Relaxed point defects in Cd2GeAs4 (Pnma)

Each is one defect in a periodic cell, named by the atoms that it adds and removes. Nearby atoms may have rearranged, and its site needn't be the most stable one. Unless it was free, the lattice is the bulk crystal's, which may come from another functional.

One interstitial Ar atom (ArAs32Cd16Ge8, charge +2), relaxed in r2SCAN:
57
Lattice="7.2921 -7.4665 0 -7.2921 -7.4665 0 0 0 -12.738" pbc="T T T"
As -0.645 -9.367 -12.27
As -0.645 -1.833 -12.27
Ge -3.046 -9.402 -11.909
Ge 4.246 -9.264 -11.909
As -2.79 -5.6 -11.729
As 4.467 -5.6 -11.726
Cd 0.685 -7.263 -11.188
Cd 0.685 -3.936 -11.188
Cd 0.763 -11.332 -11.011
Cd -6.529 -7.334 -11.011
As 3.446 -11.105 -10.615
As -3.846 -7.562 -10.616
As 3.297 -7.425 -10.599
As 3.297 -3.775 -10.599
Ar -4.747 -5.6 -8.707
As -0.107 -7.412 -8.624
As -0.107 -3.788 -8.624
As -0.343 -11.282 -8.531
As 6.949 -7.384 -8.531
Cd -2.984 -11.171 -8.116
Cd -2.677 -7.681 -8.113
Cd 4.308 -7.496 -8.116
Cd -2.677 -3.52 -8.113
Ge 0.623 -9.376 -7.353
Ge 0.623 -1.824 -7.354
As 0.903 -5.6 -7.324
As 0.406 -13.067 -6.994
As 2.949 -9.427 -6.631
As -4.343 -9.239 -6.631
As -2.821 -5.6 -6.166
As 3.937 -5.6 -6.13
As -0.884 -9.315 -5.403
As -0.883 -1.885 -5.403
Ge -0.573 -5.6 -5.324
Ge -1.103 -13.066 -5.169
Cd 2.785 -11.394 -4.737
Cd -4.508 -7.273 -4.737
Cd 2.831 -7.597 -4.648
Cd 2.831 -3.603 -4.648
As 0.118 -11.167 -4.157
As -7.174 -7.499 -4.157
As 0.229 -7.567 -4.116
As 0.228 -3.634 -4.116
As -3.262 -11.172 -2.295
As -3.357 -7.492 -2.29
As 4.03 -7.495 -2.295
As -3.357 -3.708 -2.29
Cd -0.626 -11.033 -1.625
Cd -0.75 -7.652 -1.649
Cd 6.666 -7.633 -1.625
Cd -0.749 -3.549 -1.649
As -4.463 -9.369 -1.162
As 2.829 -9.298 -1.161
Ge -4.224 -5.6 -0.986
Ge 3.098 -5.6 -1.048
As 0.687 -5.6 -0.587
As 0.694 -13.066 -0.414

One interstitial Ar atom (ArAs32Cd16Ge8, charge +1, atomic moments summing to 0.6 μB), loosely relaxed in r2SCAN:
57
Lattice="7.2921 -7.4665 0 -7.2921 -7.4665 0 0 0 -12.738" pbc="T T T"
As -0.644 -9.362 -12.247
As -0.644 -1.838 -12.247
Ge -3.041 -9.405 -11.889
Ge 4.251 -9.262 -11.889
As -2.813 -5.6 -11.73
As 4.451 -5.6 -11.745
Cd 0.673 -7.25 -11.201
Cd 0.673 -3.949 -11.201
Cd 0.755 -11.34 -11.026
Cd -6.537 -7.327 -11.025
As 3.435 -11.105 -10.612
As -3.856 -7.562 -10.612
As 3.285 -7.415 -10.604
As 3.286 -3.785 -10.605
Ar -4.746 -5.6 -8.694
As -0.11 -7.406 -8.623
As -0.11 -3.794 -8.624
As -0.367 -11.284 -8.539
As 6.925 -7.383 -8.538
Cd -3.015 -11.217 -8.109
Cd -2.673 -7.648 -8.103
Cd 4.278 -7.45 -8.108
Cd -2.673 -3.553 -8.103
Ge 0.617 -9.38 -7.37
Ge 0.617 -1.82 -7.37
As 0.896 -5.6 -7.313
As 0.395 -13.066 -7.006
As 2.953 -9.423 -6.695
As -4.34 -9.243 -6.695
As -2.84 -5.6 -6.108
As 3.94 -5.6 -6.06
As -0.874 -9.317 -5.405
As -0.874 -1.883 -5.405
Ge -0.581 -5.6 -5.311
Ge -1.087 -13.066 -5.156
Cd 2.807 -11.339 -4.739
Cd 2.847 -7.639 -4.654
Cd -4.485 -7.327 -4.739
Cd 2.848 -3.561 -4.654
As 0.138 -11.162 -4.156
As -7.155 -7.504 -4.156
As 0.24 -7.57 -4.12
As 0.241 -3.63 -4.12
As -3.254 -11.162 -2.29
As -3.348 -7.497 -2.283
As 4.038 -7.506 -2.291
As -3.347 -3.702 -2.284
Cd -0.616 -11.021 -1.617
Cd -0.738 -7.663 -1.645
Cd 6.676 -7.646 -1.617
Cd -0.738 -3.537 -1.645
As -4.449 -9.367 -1.145
As 2.842 -9.3 -1.144
Ge 3.09 -5.601 -1.074
Ge -4.231 -5.599 -0.998
As 0.683 -5.6 -0.616
As 0.692 -13.067 -0.438

One interstitial Ar atom (ArAs64Cd32Ge16), relaxed in r2SCAN:
113
Lattice="0 7.4665 -12.738 0 7.4665 12.738 14.5842 7.4665 0" pbc="T T T"
As 4.424 9.334 -11.795
Ge 11.545 13.077 -11.68
Cd 0.69 7.666 -11.092
Cd 7.927 11.024 -11.026
As 14.276 15.063 -8.605
As 7.068 10.929 -8.465
Cd 4.384 7.626 -8.033
Cd 4.168 10.775 -8.042
Cd 11.631 11.052 -8.033
Cd 11.638 15.118 -8.033
Ge 0.592 5.629 -7.438
As 0.825 9.372 -7.362
Ge 7.938 13.065 -7.405
As 8.236 9.206 -7.273
As 2.961 5.624 -6.89
As 10.294 13.086 -6.83
As 11.641 16.812 -5.876
As 4.37 9.301 -5.816
As 6.515 13.067 -5.381
As 13.778 13.095 -5.394
Ge 6.751 9.316 -5.292
Ge 14.007 16.832 -5.322
Cd 2.997 11.425 -4.768
Cd 2.934 7.293 -4.737
Cd 10.276 11.377 -4.703
Cd 10.267 14.786 -4.699
As 0.353 11.32 -4.152
As 0.31 3.851 -4.145
As 0.317 7.4 -4.143
As 7.642 7.368 -4.096
As 7.641 11.292 -4.129
As 7.632 14.851 -4.132
As 3.953 3.809 -2.282
As 3.956 7.416 -2.278
As 3.976 11.306 -2.271
As 3.976 14.852 -2.27
As 11.267 7.394 -2.218
As 11.259 11.294 -2.219
As 11.258 14.866 -2.218
As 11.265 18.765 -2.215
Cd 6.596 7.306 -1.661
Cd 6.611 11.372 -1.659
Cd 13.889 11.4 -1.658
Cd 6.612 14.777 -1.655
Cd 13.89 14.772 -1.657
Cd 13.902 18.889 -1.679
As 2.736 5.612 -1.162
Ge 3.022 9.365 -1.096
Ge 10.338 9.341 -1.032
As 2.845 13.079 -1.029
As 10.13 13.079 -0.992
Ge 10.337 16.815 -1.028
As 0.659 1.867 -0.534
As 7.968 9.335 -0.473
As 0.658 9.374 -0.533
As 7.967 16.821 -0.472
As 6.54 5.602 0.419
As 6.607 13.071 0.486
As 13.892 13.083 0.499
As 13.912 20.548 0.497
Ge 4.094 5.613 0.866
As 4.424 9.356 0.941
As 11.735 9.335 1.011
Ge 4.237 13.077 1.022
As 11.736 16.817 1.012
Ge 11.526 13.079 1.051
Cd 0.614 3.531 1.639
Cd 0.617 7.703 1.637
Cd 0.69 11.037 1.645
Cd 7.928 7.65 1.703
Cd 7.982 11.036 1.656
Cd 7.978 15.11 1.653
As 3.244 3.623 2.144
As 3.25 7.599 2.146
As 10.597 7.551 2.236
As 3.328 11.129 2.218
As 10.613 11.125 2.239
As 3.329 15.024 2.218
As 10.612 15.028 2.24
As 10.598 18.601 2.235
Ar 5.452 5.599 3.367
As 14.263 11.143 4.142
As 14.26 15.045 4.136
As 14.267 18.6 4.128
As 7.017 11.139 4.16
As 7.02 15.009 4.159
As 7.071 7.739 4.268
Cd 4.21 7.912 4.688
Cd 11.636 11.048 4.717
Cd 4.374 11.078 4.706
Cd 11.634 15.116 4.713
Ge 0.615 5.629 5.314
As 0.809 9.358 5.371
Ge 7.919 13.073 5.351
As 8.226 9.468 5.467
As 2.994 5.621 5.793
As 10.28 13.082 5.9
As 4.362 9.389 6.915
As 11.637 16.812 6.857
Ge 6.74 9.364 7.446
As 6.51 13.071 7.389
As 13.798 13.093 7.352
Ge 14 16.818 7.418
Cd 2.986 7.28 7.974
Cd 2.93 11.407 7.996
Cd 10.28 11.38 8.038
Cd 10.281 14.775 8.037
As 0.35 7.398 8.59
As 7.642 11.306 8.64
Cd 6.59 11.375 11.074
Cd 13.903 14.75 11.062
Ge 3.024 9.326 11.643
As 10.14 13.082 11.757
